Relaxed crystal structures

Zr2TiBeN (Cmcm), relaxed in r2SCAN+rVV10:
{"group": "Cmcm", "cell": {"a": 3.219, "b": 11.294, "c": 8.149}, "sites": [["Zr", "8f", 0, 0.3698, 0.0598], ["Ti", "4c", 0, 0.0579, 0.25], ["Be", "4c", 0, 0.7233, 0.25], ["N", "4a", 0, 0, 0]]}

Ti2N (P42/mnm), relaxed in r2SCAN+rVV10:
{"group": "P4_2/mnm", "cell": {"a": 4.926, "c": 3.017}, "sites": [["Ti", "4f", 0.2967, 0.2967, 0], ["N", "2a", 0, 0, 0]]}

Be3TiN3 (P-6m2), relaxed in r2SCAN+rVV10:
{"group": "P-6m2", "cell": {"a": 2.862, "c": 7.459}, "sites": [["Ti", "1e", "2/3", "1/3", 0], ["N", "2g", 0, 0, 0.1825], ["Be", "2h", "1/3", "2/3", 0.2762], ["N", "1d", "1/3", "2/3", 0.5], ["Be", "1b", 0, 0, 0.5]]}

Be3Ti2N4 (P-6m2), relaxed in r2SCAN+rVV10:
{"group": "P-6m2", "cell": {"a": 2.903, "c": 9.94}, "sites": [["N", "1c", "1/3", "2/3", 0], ["Ti", "2i", "2/3", "1/3", 0.1291], ["N", "2g", 0, 0, 0.263], ["Be", "2h", "1/3", "2/3", 0.3328], ["N", "1d", "1/3", "2/3", 0.5], ["Be", "1b", 0, 0, 0.5]]}

Be2ZrN2 (P-3m1), relaxed in r2SCAN+rVV10:
{"group": "P-3m1", "cell": {"a": 2.954, "c": 5.616}, "sites": [["Zr", "1a", 0, 0, 0], ["N", "2d", "1/3", "2/3", 0.3041], ["Be", "2d", "1/3", "2/3", 0.6226]]}

Be2TiN2 (P-3m1), relaxed in r2SCAN+rVV10:
{"group": "P-3m1", "cell": {"a": 2.868, "c": 5.304}, "sites": [["Ti", "1a", 0, 0, 0], ["N", "2d", "1/3", "2/3", 0.2888], ["Be", "2d", "1/3", "2/3", 0.6342]]}

Be2ZrN2 (P63/mmc), relaxed in r2SCAN+rVV10:
{"group": "P6_3/mmc", "cell": {"a": 3.007, "c": 10.95}, "sites": [["Zr", "2b", 0, 0, 0.25], ["N", "4f", "1/3", "2/3", 0.0994], ["Be", "4f", "1/3", "2/3", 0.938]]}

Ti3N2 (R-3m), relaxed in r2SCAN+rVV10:
{"group": "R-3m", "cell": {"a": 2.99, "c": 21.466}, "sites": [["Ti", "3a", 0, 0, 0], ["Ti", "6c", 0, 0, 0.2219], ["N", "6c", 0, 0, 0.3909]]}

Zr4N5 (C2/m), relaxed in r2SCAN+rVV10:
{"group": "C2/m", "cell": {"a": 10.752, "b": 3.218, "c": 8.107, "beta": 122.57}, "sites": [["Zr", "4i", 0.2327, 0, 0.8176], ["Zr", "4i", 0.4149, 0, 0.6161], ["N", "2c", 0, 0, 0.5], ["N", "4i", 0.1975, 0, 0.3111], ["N", "4i", 0.3761, 0, 0.1231]]}

BeTi3N4 (R3m), relaxed in r2SCAN+rVV10:
{"group": "R3m", "cell": {"a": 2.965, "c": 28.802}, "sites": [["N", "3a", 0, 0, 0], ["Ti", "3a", 0, 0, 0.7006], ["N", "3a", 0, 0, 0.4125], ["Ti", "3a", 0, 0, 0.1227], ["N", "3a", 0, 0, 0.8311], ["Ti", "3a", 0, 0, 0.5384], ["N", "3a", 0, 0, 0.2502], ["Be", "3a", 0, 0, 0.9426]]}

BeTi2N3 (P63mc), relaxed in r2SCAN+rVV10:
{"group": "P6_3mc", "cell": {"a": 2.95, "c": 14.403}, "sites": [["N", "2b", "1/3", "2/3", 0], ["Ti", "2a", 0, 0, 0.0695], ["N", "2b", "1/3", "2/3", 0.6607], ["Ti", "2b", "1/3", "2/3", 0.2445], ["N", "2a", 0, 0, 0.3334], ["Be", "2b", "1/3", "2/3", 0.8864]]}

BeZr3N4 (R3m), relaxed in r2SCAN:
{"group": "R3m", "cell": {"a": 3.215, "c": 30.528}, "sites": [["N", "3a", 0, 0, 0], ["Zr", "3a", 0, 0, 0.7004], ["N", "3a", 0, 0, 0.4121], ["Zr", "3a", 0, 0, 0.1246], ["N", "3a", 0, 0, 0.8347], ["Zr", "3a", 0, 0, 0.5426], ["N", "3a", 0, 0, 0.254], ["Be", "3a", 0, 0, 0.9468]]}

ZrBe5 (P6/mmm), relaxed in r2SCAN+rVV10:
{"group": "P6/mmm", "cell": {"a": 4.558, "c": 3.457}, "sites": [["Zr", "1a", 0, 0, 0], ["Be", "2c", "1/3", "2/3", 0], ["Be", "3g", 0.5, 0, 0.5]]}

BeTi3N4 (R3m), relaxed in r2SCAN:
{"group": "R3m", "cell": {"a": 2.97, "c": 28.846}, "sites": [["N", "3a", 0, 0, 0], ["Ti", "3a", 0, 0, 0.7005], ["N", "3a", 0, 0, 0.4125], ["Ti", "3a", 0, 0, 0.1227], ["N", "3a", 0, 0, 0.831], ["Ti", "3a", 0, 0, 0.5384], ["N", "3a", 0, 0, 0.2501], ["Be", "3a", 0, 0, 0.9426]]}
